Relaxed structures: Rb2TeBr2Cl2I2

A uniaxial stress strained Rb2TeBr2Cl2I2 along [010]. Positive strain is tensile. Indices refer to the conventional cell of the ordered crystal (C2/m). On the tetragonal axes of the simpler crystal in which Br and Cl aren't told apart, [010] is of the type <001>. The atoms and the rest of the lattice relaxed, so that the only stress is the imposed one.

Rb2TeBr2Cl2I2 (C2/m), relaxed in HSE06 (VASP):
{"group": "C2/m", "cell": {"a": 10.951, "b": 11.317, "c": 7.82, "beta": 133.06}, "sites": [["Br", "4i", 0.2132, 0.5, 0.5426], ["Cl", "4i", 0.1633, 0, 0.8774], ["I", "4g", 0, 0.259, 0], ["Rb", "4h", 0, 0.2357, 0.5], ["Te", "2a", 0, 0, 0]]}

Rb2TeBr2Cl2I2 (C2/m), -1.5% uniaxial strain along [010], relaxed in HSE06 (VASP):
{"group": "C2/m", "cell": {"a": 10.999, "b": 11.147, "c": 7.85, "beta": 132.82}, "sites": [["Br", "4i", 0.2165, 0.5, 0.5456], ["Cl", "4i", 0.1635, 0, 0.8791], ["I", "4g", 0, 0.2627, 0], ["Rb", "4h", 0, 0.2361, 0.5], ["Te", "2a", 0, 0, 0]]}

Rb2TeBr2Cl2I2 (C2/m), -1.5% uniaxial strain along [010], relaxed in PBEsol (GPAW):
{"group": "C2/m", "cell": {"a": 10.559, "b": 10.893, "c": 7.612, "beta": 132.98}, "sites": [["Br", "4i", 0.2132, 0.5, 0.5239], ["Cl", "4i", 0.1835, 0, 0.8962], ["I", "4g", 0, 0.2684, 0], ["Rb", "4h", 0, 0.2343, 0.5], ["Te", "2a", 0, 0, 0]]}

Rb2TeBr2Cl2I2 (C2/m), -1.5% uniaxial strain along [010], relaxed in r2SCAN (VASP):
{"group": "C2/m", "cell": {"a": 10.69, "b": 11.124, "c": 7.723, "beta": 132.77}, "sites": [["Br", "4i", 0.214, 0.5, 0.5309], ["Cl", "4i", 0.1788, 0, 0.8916], ["I", "4g", 0, 0.265, 0], ["Rb", "4h", 0, 0.2336, 0.5], ["Te", "2a", 0, 0, 0]]}

Rb2TeBr2Cl2I2 (C2/m), -3% uniaxial strain along [010], relaxed in HSE06 (VASP):
{"group": "C2/m", "cell": {"a": 11.056, "b": 10.977, "c": 7.88, "beta": 132.61}, "sites": [["Br", "4i", 0.2199, 0.5, 0.5485], ["Cl", "4i", 0.1634, 0, 0.8805], ["I", "4g", 0, 0.2664, 0], ["Rb", "4h", 0, 0.2366, 0.5], ["Te", "2a", 0, 0, 0]]}

Rb2TeBr2Cl2I2 (C2/m), -3% uniaxial strain along [010], relaxed in PBEsol (GPAW):
{"group": "C2/m", "cell": {"a": 10.635, "b": 10.727, "c": 7.651, "beta": 132.84}, "sites": [["Br", "4i", 0.2168, 0.5, 0.527], ["Cl", "4i", 0.1829, 0, 0.8978], ["I", "4g", 0, 0.2722, 0], ["Rb", "4h", 0, 0.235, 0.5], ["Te", "2a", 0, 0, 0]]}

Rb2TeBr2Cl2I2 (C2/m), -3% uniaxial strain along [010], relaxed in r2SCAN (VASP):
{"group": "C2/m", "cell": {"a": 10.762, "b": 10.954, "c": 7.761, "beta": 132.63}, "sites": [["Br", "4i", 0.2173, 0.5, 0.5339], ["Cl", "4i", 0.1782, 0, 0.8929], ["I", "4g", 0, 0.2686, 0], ["Rb", "4h", 0, 0.2343, 0.5], ["Te", "2a", 0, 0, 0]]}

Rb2TeBr2Cl2I2 (C2/m), -4.5% uniaxial strain along [010], relaxed in HSE06 (VASP):
{"group": "C2/m", "cell": {"a": 11.123, "b": 10.807, "c": 7.91, "beta": 132.33}, "sites": [["Br", "4i", 0.2236, 0.5, 0.552], ["Cl", "4i", 0.1628, 0, 0.8812], ["I", "4g", 0, 0.2703, 0], ["Rb", "4h", 0, 0.2373, 0.5], ["Te", "2a", 0, 0, 0]]}

Rb2TeBr2Cl2I2 (C2/m), -4.5% uniaxial strain along [010], relaxed in PBEsol (GPAW):
{"group": "C2/m", "cell": {"a": 10.72, "b": 10.561, "c": 7.692, "beta": 132.67}, "sites": [["Br", "4i", 0.2208, 0.5, 0.5303], ["Cl", "4i", 0.1822, 0, 0.8993], ["I", "4g", 0, 0.2762, 0], ["Rb", "4h", 0, 0.2357, 0.5], ["Te", "2a", 0, 0, 0]]}

Rb2TeBr2Cl2I2 (C2/m), -4.5% uniaxial strain along [010], relaxed in r2SCAN (VASP):
{"group": "C2/m", "cell": {"a": 10.844, "b": 10.785, "c": 7.799, "beta": 132.44}, "sites": [["Br", "4i", 0.2211, 0.5, 0.5373], ["Cl", "4i", 0.1771, 0, 0.8937], ["I", "4g", 0, 0.2726, 0], ["Rb", "4h", 0, 0.2351, 0.5], ["Te", "2a", 0, 0, 0]]}

Rb2TeBr2Cl2I2 (C2/m), -4.5% uniaxial strain along [010], other dimensions held, relaxed in HSE06 (VASP):
{"group": "C2/m", "cell": {"a": 10.952, "b": 10.807, "c": 7.82, "beta": 133.08}, "sites": [["Br", "4i", 0.2196, 0.5, 0.5389], ["Cl", "4i", 0.1722, 0, 0.8922], ["I", "4g", 0, 0.2698, 0], ["Rb", "4h", 0, 0.2366, 0.5], ["Te", "2a", 0, 0, 0]]}

Rb2TeBr2Cl2I2 (C2/m), -4.5% uniaxial strain along [010], other dimensions held, relaxed in PBEsol (GPAW):
{"group": "C2/m", "cell": {"a": 10.499, "b": 10.561, "c": 7.578, "beta": 133.1}, "sites": [["Br", "4i", 0.216, 0.5, 0.5196], ["Cl", "4i", 0.1905, 0, 0.9065], ["I", "4g", 0, 0.2752, 0], ["Rb", "4h", 0, 0.235, 0.5], ["Te", "2a", 0, 0, 0]]}

Rb2TeBr2Cl2I2 (C2/m), -4.5% uniaxial strain along [010], other dimensions held, relaxed in r2SCAN (VASP):
{"group": "C2/m", "cell": {"a": 10.628, "b": 10.785, "c": 7.685, "beta": 132.9}, "sites": [["Br", "4i", 0.2163, 0.5, 0.5265], ["Cl", "4i", 0.1852, 0, 0.9006], ["I", "4g", 0, 0.2716, 0], ["Rb", "4h", 0, 0.2344, 0.5], ["Te", "2a", 0, 0, 0]]}
